Relaxed structures from a DFT study of Ta substituting for Ni at the Σ3 (112)[1-10] symmetric tilt grain boundary in CsCl-type NiAl

They can include metastable forms and reference structures, such as a clean host or a free molecule. Learned potentials proposed many of the starting structures, and made any amorphous part.

A bicrystal and its third vector (Al88Ni87Ta), relaxed in r2SCAN:
176
Lattice="8.0999 4.9602 0.001 -8.0999 4.9602 0.001 0 0.005 26.0464" pbc="T T T"
Al -1.013 0.854 -0.002
Ni 3.039 3.338 -0.001
Al -5.064 5.813 0
Al -1.011 5.814 -0.001
Al 3.037 5.814 -0.001
Al -3.038 2.503 1.3
Al 1.012 2.507 1.306
Ni -7.091 4.954 1.264
Ni -3.038 4.952 1.262
Ni 1.015 4.954 1.265
Ni 5.063 4.95 1.262
Al -3.037 7.466 1.307
Al 1.012 7.467 1.306
Ni -1.014 1.668 2.353
Al -5.065 4.159 2.377
Al -1.01 4.159 2.378
Al 3.038 4.159 2.386
Ni -5.064 6.628 2.353
Ni -1.012 6.627 2.353
Ni 3.039 6.627 2.353
Al -1.013 9.119 2.387
Al 1.009 0.856 3.566
Ni -3.037 3.346 3.566
Ni 5.062 3.346 3.59
Ni 1.011 3.352 3.585
Al -3.038 5.813 3.557
Al 1.015 5.816 3.565
Al 5.062 5.81 3.561
Ni 1.013 8.313 3.585
Al -1.014 2.51 4.722
Al 3.033 2.511 4.728
Ni -5.064 4.998 4.723
Ni -1.013 4.998 4.722
Ni 3.039 4.996 4.741
Ni 7.085 4.995 4.741
Al -1.008 7.471 4.728
Al 3.038 7.47 4.722
Ni 1.005 1.705 5.894
Al -3.038 4.156 5.882
Al 1.01 4.172 5.917
Al 5.062 4.163 5.921
Ni -3.038 6.646 5.878
Ni 5.062 6.647 5.876
Ni 1.021 6.664 5.893
Al 1.015 9.133 5.917
Al -1.016 0.84 7.078
Ni -5.052 3.311 7.083
Ni -1.022 3.311 7.085
Ni 3.031 3.318 7.096
Al -5.069 5.803 7.058
Al -1.006 5.803 7.057
Al 3.041 5.8 7.079
Ni -1.006 8.278 7.096
Al -3.038 2.473 8.244
Ni -3.038 4.942 8.178
Al -3.038 7.451 8.239
Al 0.999 2.509 8.261
Ni 5.063 4.944 8.273
Ni -7.083 4.986 8.253
Ni 1.008 4.987 8.255
Al 1.027 7.469 8.261
Ni -1.02 1.651 9.42
Al -5.063 4.142 9.407
Al -1.012 4.143 9.408
Al 3.025 4.15 9.43
Ni -5.089 6.621 9.387
Ni -0.986 6.621 9.385
Ni 3.044 6.61 9.421
Al -1 9.111 9.43
Al -3.037 5.77 10.437
Al 1.02 0.845 10.614
Ni -3.037 3.292 10.596
Ni 5.063 3.294 10.633
Al 1.005 5.805 10.613
Al 5.062 5.768 10.611
Ni 0.976 3.353 10.665
Ni 1.048 8.314 10.664
Al -1.014 2.47 11.701
Al 2.978 2.537 11.683
Ni -5.008 5 11.74
Ni -1.066 5.001 11.74
Ni 3.019 5.017 11.748
Ni 7.107 5.017 11.747
Al 3.038 7.431 11.701
Al -0.954 7.498 11.683
Ni 0.997 1.655 13.024
Al -3.037 3.843 13.022
Al 5.062 4.1 13.022
Al 0.973 4.151 13.023
Ta -3.039 6.382 13.023
Ni 5.06 6.485 13.023
Ni 1.024 6.614 13.022
Al 1.052 9.112 13.023
Al -1.014 2.47 14.344
Ni -5.009 5.001 14.306
Ni -1.067 5 14.306
Ni 3.018 5.017 14.299
Ni 7.106 5.017 14.298
Al 3.037 7.43 14.344
Al 2.977 2.537 14.363
Al -0.955 7.497 14.363
Al 1.019 0.844 15.432
Ni -3.039 3.291 15.448
Ni 5.062 3.293 15.411
Ni 0.975 3.353 15.382
Al 1.005 5.804 15.432
Al 5.062 5.767 15.436
Ni 1.048 8.313 15.382
Al -3.038 5.768 15.609
Ni -1.02 1.649 16.624
Al -5.063 4.142 16.636
Al -1.013 4.142 16.636
Al 3.025 4.15 16.616
Ni 3.043 6.61 16.624
Al -1.001 9.11 16.616
Ni -5.09 6.619 16.661
Ni -0.987 6.621 16.659
Al -3.038 2.472 17.8
Al 0.998 2.508 17.785
Ni 5.062 4.943 17.771
Ni -7.083 4.986 17.791
Ni 1.008 4.985 17.791
Al -3.037 7.45 17.807
Al 1.026 7.467 17.785
Ni -3.038 4.941 17.867
Ni 3.031 3.317 18.949
Ni -1.006 8.277 18.949
Al -1.017 0.839 18.966
Ni -5.053 3.31 18.959
Ni -1.023 3.311 18.959
Al -5.069 5.802 18.989
Al -1.006 5.802 18.988
Al 3.041 5.8 18.967
Al 1.01 4.171 20.129
Al 5.062 4.161 20.124
Al 1.014 9.131 20.129
Ni 1.004 1.702 20.152
Al -3.038 4.154 20.162
Ni -3.038 6.644 20.168
Ni 5.062 6.645 20.17
Ni 1.02 6.663 20.152
Al -1.014 2.509 21.321
Al 3.033 2.511 21.317
Ni -5.064 4.998 21.324
Ni -1.012 4.997 21.323
Ni 3.039 4.995 21.304
Ni 7.085 4.996 21.304
Al -1.008 7.471 21.317
Al 3.038 7.469 21.322
Al 1.009 0.852 22.481
Ni -3.038 3.343 22.479
Ni 1.011 3.349 22.462
Ni 5.062 3.342 22.455
Al -3.038 5.809 22.49
Al 1.015 5.813 22.481
Al 5.062 5.806 22.486
Ni 1.013 8.309 22.462
Ni -1.014 1.668 23.688
Al -5.065 4.159 23.665
Al -1.011 4.159 23.665
Al 3.037 4.159 23.659
Ni -5.064 6.628 23.691
Ni -1.011 6.628 23.689
Ni 3.039 6.628 23.688
Al -1.013 9.119 23.658
Al -3.038 2.498 24.744
Al 1.012 2.502 24.74
Al -3.037 7.461 24.739
Al 1.012 7.462 24.74
Ni -7.091 4.948 24.785
Ni -3.038 4.947 24.786
Ni 1.015 4.949 24.785
Ni 5.063 4.944 24.786
Ni -5.061 3.344 26.044
Ni -1.015 3.344 26.044
Ni -1.014 8.303 26.045

A bicrystal and its third vector (Al44Ni43Ta), relaxed in r2SCAN:
88
Lattice="4.05 4.9602 0.0002 -4.05 4.9602 0.0002 0 0.0011 26.1217" pbc="T T T"
Ni -1.013 3.319 0.001
Al -1.014 5.795 0.002
Al 3.039 5.795 0.001
Ni -1.012 8.28 0.002
Al 1.012 2.483 1.307
Ni -3.037 4.928 1.264
Ni 1.012 4.931 1.261
Al 1.012 7.442 1.306
Ni -1.012 1.647 2.356
Al -1.011 4.138 2.383
Al 3.036 4.138 2.383
Ni -1.013 6.607 2.356
Ni 1.012 3.326 3.584
Al -3.038 5.794 3.565
Al 1.012 5.793 3.561
Ni 1.012 8.291 3.579
Al -1.012 2.494 4.725
Ni -1.008 4.98 4.729
Ni 3.033 4.98 4.729
Al -1.013 7.454 4.725
Ni 1.012 1.682 5.892
Al -3.038 4.152 5.898
Al 1.012 4.155 5.915
Ni 1.012 6.643 5.881
Ni -1.011 3.31 7.083
Al -1.006 5.794 7.066
Al 3.031 5.794 7.065
Ni -1.014 8.27 7.083
Ni -3.038 4.957 8.206
Al 1.012 7.448 8.242
Al 1.012 2.493 8.25
Ni 1.012 4.952 8.265
Ni -1.041 1.651 9.397
Al -1.007 4.137 9.418
Al 3.032 4.137 9.418
Ni -0.984 6.611 9.397
Al -3.038 5.785 10.461
Al 1.012 5.773 10.623
Ni 1.012 8.267 10.615
Ni 1.012 3.334 10.685
Al -1.054 2.499 11.699
Al -0.971 7.46 11.7
Ni -1.07 5 11.763
Ni 3.095 5 11.763
Ta 1.012 1.413 13.062
Al -3.038 3.842 13.062
Al 1.012 4.094 13.062
Ni 1.012 6.471 13.062
Al -1.054 2.5 14.425
Ni -1.07 5.001 14.362
Ni 3.095 5.001 14.362
Al -0.971 7.46 14.425
Ni 1.012 3.336 15.44
Al 1.012 5.774 15.501
Ni 1.012 8.268 15.51
Al -3.038 5.787 15.664
Ni -1.041 1.653 16.727
Al -1.007 4.139 16.706
Al 3.032 4.139 16.706
Ni -0.984 6.613 16.728
Al 1.012 2.494 17.874
Ni -3.038 4.959 17.918
Ni 1.012 4.954 17.86
Al 1.012 7.45 17.882
Ni -1.011 3.311 19.041
Ni -1.014 8.272 19.042
Al -1.006 5.795 19.059
Al 3.031 5.795 19.059
Ni 1.012 1.684 20.232
Al -3.038 4.154 20.226
Al 1.012 4.157 20.209
Ni 1.012 6.645 20.244
Al -1.012 2.495 21.4
Ni -1.008 4.981 21.396
Ni 3.032 4.981 21.395
Al -1.013 7.455 21.4
Ni 1.012 3.328 22.541
Ni 1.012 8.292 22.545
Al -3.038 5.795 22.56
Al 1.012 5.795 22.563
Al -1.011 4.14 23.741
Al 3.036 4.14 23.741
Ni -1.012 1.648 23.768
Ni -1.013 6.609 23.769
Al 1.012 2.483 24.818
Al 1.012 7.443 24.818
Ni -3.037 4.929 24.861
Ni 1.012 4.931 24.864

A bicrystal and its third vector (Al22Ni21Ta), relaxed in r2SCAN:
44
Lattice="4.05 0 0 0 4.9602 -0.0051 -0.0001 -0.0268 26.3102" pbc="T T T"
Al 3.038 0.858 -0.001
Ni 3.038 3.344 -0.002
Al 1.013 2.493 1.304
Ni 1.013 4.941 1.257
Ni 3.038 1.658 2.357
Al 3.038 4.15 2.379
Al 1.013 0.841 3.56
Ni 1.013 3.334 3.58
Ni 3.038 0.02 4.729
Al 3.038 2.499 4.719
Ni 1.013 1.699 5.882
Al 1.013 4.168 5.901
Al 3.038 0.852 7.054
Ni 3.038 3.337 7.072
Ni 1.013 0.013 8.227
Al 1.013 2.512 8.25
Ni 3.038 1.66 9.354
Al 3.038 4.133 9.432
Al 1.013 0.806 10.503
Ni 1.013 3.306 10.726
Al 3.038 2.428 11.712
Ni 3.038 4.907 11.821
Ta 1.013 1.204 13.158
Al 1.013 3.708 13.165
Ni 3.037 4.893 14.489
Al 3.038 2.411 14.6
Ni 1.013 3.276 15.597
Al 1.013 0.776 15.802
Al 3.038 4.098 16.882
Ni 3.038 1.622 16.95
Al 1.013 2.474 18.061
Ni 1.012 4.935 18.084
Ni 3.037 3.299 19.237
Al 3.037 0.814 19.255
Ni 1.012 1.664 20.427
Al 1.012 4.132 20.408
Ni 3.037 -0.014 21.583
Al 3.037 2.463 21.589
Al 1.012 0.804 22.748
Ni 1.012 3.296 22.729
Al 3.037 4.107 23.93
Ni 3.037 1.615 23.952
Al 1.012 2.452 25.005
Ni 1.012 4.899 25.047
